Relaxed point defects in Ca6HfO8 (Fm-3m)

Each is one defect in a periodic cell, named by the atoms that it adds and removes. Nearby atoms may have rearranged, and its site needn't be the most stable one. Unless it was free, the lattice is the bulk crystal's, which may come from another functional.

La in place of one Hf atom (Ca24Hf3LaO32, charge -1), relaxed in r2SCAN:
60
Lattice="0 9.5289 0 -9.5289 0 0 0 0 9.5289" pbc="T T T"
O -4.766 4.764 2.093
Ca -7.133 -0.001 2.395
Ca -2.4 0 2.393
O -0.003 0 2.351
O -7.139 2.391 2.388
Ca -4.766 2.374 2.371
O -2.393 2.392 2.387
Ca -0.001 2.398 2.392
Ca -7.155 4.764 2.371
Ca -2.376 4.765 2.371
O -7.139 7.137 2.388
O -2.394 7.137 2.388
Ca -0.002 7.13 2.394
Ca -4.766 7.154 2.371
O -4.766 0 2.683
O -0.001 4.764 2.682
Hf -4.765 -0.001 4.761
O -2.688 0 4.761
O -4.766 2.096 4.761
Ca -7.156 2.373 4.761
Ca -2.376 2.374 4.761
O -0.002 2.686 4.761
O -7.434 4.764 4.762
O -2.098 4.764 4.761
Hf -0.001 4.764 4.761
O -0.001 6.841 4.762
Ca -7.157 7.154 4.762
Ca -2.375 7.155 4.761
O -4.766 7.432 4.762
O -6.843 9.528 4.761
O -4.765 -0.001 6.84
O -0.002 4.763 6.84
Ca -7.131 -0.001 7.13
Ca -2.398 -0.001 7.129
O -7.138 2.391 7.133
O -2.393 2.391 7.133
Ca -0.001 2.396 7.128
O -7.138 7.136 7.134
O -2.393 7.136 7.134
Ca -0.001 7.129 7.13
Ca -4.765 2.374 7.151
Ca -7.156 4.764 7.152
Ca -2.376 4.764 7.151
Ca -4.766 7.153 7.151
O 0 9.528 7.17
O -4.766 4.764 7.43
O -7.173 0 9.526
La -0.001 0 9.525
Ca -7.133 2.398 9.525
Ca -2.399 2.398 9.525
O -0.001 2.356 9.524
O -4.766 2.687 9.526
O -6.843 4.764 9.526
Hf -4.766 4.764 9.526
O -2.688 4.764 9.525
O -4.766 6.842 9.525
Ca -7.132 7.132 9.526
Ca -2.399 7.132 9.525
O -0.002 7.172 9.527
O -2.358 9.528 9.524

La in place of one Hf atom (Ca24Hf3LaO32, charge +1, atomic moments summing to 1.7 μB), loosely relaxed in r2SCAN:
60
Lattice="0 9.5289 0 -9.5289 0 0 0 0 9.5289" pbc="T T T"
O -0.016 2.295 0.012
Ca -7.102 2.426 0.002
O -7.234 9.513 0.014
O -4.762 4.767 2.09
O -9.513 0.015 2.295
Ca -2.426 0.005 2.42
O -7.148 2.381 2.378
Ca -4.766 2.394 2.39
O -2.383 2.381 2.378
Ca -0.001 2.432 2.43
Ca -7.132 4.763 2.393
Ca -2.391 4.766 2.388
Ca -9.526 7.101 2.425
O -7.149 7.146 2.379
Ca -4.765 7.139 2.387
O -2.375 7.155 2.37
Ca -7.096 9.528 2.43
O -4.761 0.002 2.675
O -9.526 4.766 2.673
Hf -4.765 0.001 4.762
O -2.679 0.001 4.756
O -4.77 2.092 4.762
Ca -7.142 2.388 4.762
Ca -2.397 2.393 4.761
O -0.005 2.68 4.764
O -7.439 4.761 4.764
O -2.094 4.765 4.759
Hf -0.002 4.766 4.76
O -9.526 6.851 4.759
Ca -7.134 7.134 4.762
Ca -2.389 7.138 4.759
O -4.762 7.438 4.759
O -6.851 9.526 4.765
O -0.004 4.76 6.846
O -4.771 9.526 6.848
Ca -2.436 0 7.091
Ca -4.767 2.389 7.135
O -2.383 2.382 7.143
Ca -0.007 2.425 7.098
Ca -7.139 4.764 7.135
Ca -2.398 4.765 7.13
O -7.149 7.148 7.144
Ca -4.766 7.133 7.131
O -2.384 7.147 7.144
Ca -0.002 7.095 7.092
Ca -7.105 9.524 7.101
O -7.157 2.374 7.152
O -0.019 9.512 7.225
O -4.768 4.761 7.436
O -2.299 0.014 9.507
La -0.002 -0.001 9.524
Ca -2.435 2.431 9.525
O -4.768 2.68 9.527
O -6.851 4.761 9.528
Hf -4.766 4.765 9.528
O -2.681 4.766 9.524
O -4.763 6.85 9.524
Ca -7.096 7.096 9.526
Ca -2.43 7.101 9.52
O -9.515 7.233 9.51

La in place of one Hf atom (Ca24Hf3LaO32, charge +3), relaxed in r2SCAN:
60
Lattice="0 9.5289 0 -9.5289 0 0 0 0 9.5289" pbc="T T T"
O -0.029 2.279 0.018
Ca -7.113 2.417 0.007
O -4.773 2.683 0.003
O -6.845 4.758 0.003
O -7.252 9.501 0.02
O -4.761 4.769 2.085
O -9.509 0.021 2.285
Ca -2.418 0.009 2.418
O -7.148 2.382 2.381
Ca -4.766 2.393 2.389
O -2.385 2.384 2.38
Ca -0.002 2.421 2.423
Ca -7.137 4.764 2.391
Ca -2.384 4.765 2.379
Ca -9.518 7.113 2.418
O -7.144 7.145 2.381
Ca -4.763 7.146 2.379
O -2.372 7.155 2.37
Ca -7.109 9.528 2.424
O -4.762 0.005 2.679
O -9.524 4.768 2.679
Hf -4.765 -0.001 4.761
O -2.685 0.007 4.756
O -4.77 2.086 4.766
Ca -7.146 2.383 4.763
Ca -2.396 2.397 4.761
O -0.006 2.683 4.764
O -7.443 4.758 4.766
O -2.087 4.771 4.756
Hf 0 4.763 4.761
O -9.526 6.844 4.757
Ca -7.136 7.132 4.762
Ca -2.387 7.146 4.76
O -4.762 7.441 4.757
O -6.846 9.522 4.766
O -0.007 4.761 6.843
O -4.771 9.524 6.843
Ca -2.424 0 7.097
Ca -4.767 2.383 7.143
O -2.387 2.383 7.142
Ca -0.013 2.416 7.103
Ca -7.148 4.762 7.144
Ca -2.394 4.764 7.132
O -7.147 7.143 7.143
Ca -4.765 7.136 7.133
O -2.383 7.146 7.142
Ca -0.001 7.107 7.098
Ca -7.115 9.517 7.105
O -7.158 2.372 7.153
O -0.023 9.507 7.232
O -4.77 4.76 7.439
O -2.281 0.026 9.502
Ca -2.43 2.427 9.525
Hf -4.764 4.763 9.527
O -2.684 4.77 9.52
O -4.76 6.844 9.52
Ca -7.104 7.101 9.526
Ca -2.42 7.111 9.516
O -9.504 7.248 9.503
La -0.002 9.528 9.523

La in place of one Hf atom (Ca24Hf3LaO32, atomic moments summing to 0.9 μB), loosely relaxed in r2SCAN:
60
Lattice="0 9.5289 0 -9.5289 0 0 0 0 9.5289" pbc="T T T"
O -0.004 2.339 0.002
Ca -7.116 2.411 -0.001
O -7.19 9.526 0.002
O -4.765 4.765 2.092
O -9.525 0.007 2.326
Ca -7.111 0 2.404
Ca -2.42 0.002 2.401
O -7.143 2.387 2.385
Ca -4.766 2.387 2.381
O -2.389 2.386 2.383
Ca -0.001 2.419 2.405
Ca -7.144 4.764 2.38
Ca -2.385 4.765 2.377
O -7.143 7.142 2.384
Ca -4.765 7.144 2.379
O -2.385 7.144 2.381
Ca 0.001 7.113 2.404
O -4.765 0.001 2.679
O 0 4.765 2.678
Hf -4.766 -0.001 4.762
O -2.684 0 4.76
O -4.766 2.094 4.761
Ca -7.149 2.38 4.762
Ca -2.385 2.382 4.761
O -0.002 2.682 4.761
O -7.436 4.763 4.762
O -2.095 4.765 4.76
Hf -0.001 4.764 4.761
O 0 6.846 4.76
Ca -7.147 7.146 4.762
Ca -2.382 7.147 4.761
O -4.765 7.434 4.76
O -6.847 9.528 4.761
O -0.003 4.763 6.844
O -4.766 9.528 6.844
O -7.146 2.383 7.141
Ca -4.766 2.384 7.142
O -2.388 2.386 7.138
Ca -0.004 2.415 7.117
Ca -7.147 4.763 7.145
Ca -2.387 4.764 7.142
O -7.143 7.141 7.139
Ca -4.766 7.141 7.14
O -2.389 7.141 7.138
Ca -0.002 7.109 7.116
Ca -7.111 9.526 7.121
Ca -2.421 9.528 7.118
O -0.007 9.521 7.193
O -4.767 4.763 7.433
O -2.344 0.002 9.519
La -0.002 -0.001 9.524
Ca -2.415 2.41 9.525
O -4.766 2.683 9.526
O -6.847 4.765 9.527
Hf -4.766 4.764 9.527
O -2.685 4.764 9.524
O -4.766 6.845 9.524
Ca -7.116 7.118 9.526
Ca -2.416 7.118 9.523
O -9.527 7.189 9.52

La in place of one Hf atom (Ca24Hf3LaO32, charge +2, atomic moments summing to 2.6 μB), loosely relaxed in r2SCAN:
60
Lattice="0 9.5289 0 -9.5289 0 0 0 0 9.5289" pbc="T T T"
O -0.005 2.251 0
O -7.28 9.526 0.002
O -4.765 4.766 2.085
O -9.526 0.004 2.25
Ca -2.45 0 2.443
O -7.157 2.371 2.367
Ca -4.765 2.403 2.399
O -2.373 2.369 2.368
Ca -0.001 2.447 2.442
Ca -7.126 4.763 2.401
Ca -2.404 4.762 2.398
Ca -9.528 7.079 2.445
Ca -4.766 7.128 2.398
O -7.159 7.155 2.37
O -2.37 7.158 2.366
Ca -7.083 9.527 2.444
O -4.766 0.001 2.671
O 0 4.763 2.672
O -2.676 0.002 4.76
O -4.768 2.086 4.762
Ca -7.129 2.4 4.76
Ca -2.405 2.404 4.76
O -0.003 2.673 4.76
O -7.442 4.762 4.763
O -2.087 4.766 4.759
Hf 0 4.762 4.762
O 0 6.852 4.762
Ca -7.127 7.125 4.762
Ca -2.403 7.128 4.762
O -4.765 7.441 4.76
O -6.855 9.527 4.761
Hf -4.765 9.528 4.761
O -0.003 4.765 6.852
O -4.767 9.528 6.85
Ca -2.45 -0.001 7.077
Ca -4.765 2.401 7.124
Ca -0.003 2.45 7.076
Ca -7.128 4.765 7.124
Ca -2.406 4.764 7.122
Ca -4.766 7.126 7.123
Ca -0.002 7.082 7.08
Ca -7.083 9.527 7.078
O -7.161 2.369 7.156
O -2.372 2.371 7.152
O -7.158 7.158 7.154
O -2.374 7.156 7.155
O -0.007 9.526 7.271
O -4.767 4.763 7.439
O -2.253 0.004 9.52
La -0.002 -0.001 9.525
Ca -2.449 2.448 9.525
Ca -7.082 2.45 9.527
O -4.766 2.673 9.527
O -6.854 4.766 9.527
Hf -4.764 4.763 9.527
O -2.675 4.764 9.524
O -4.767 6.852 9.524
Ca -7.084 7.082 9.526
Ca -2.451 7.08 9.524
O -9.527 7.278 9.522
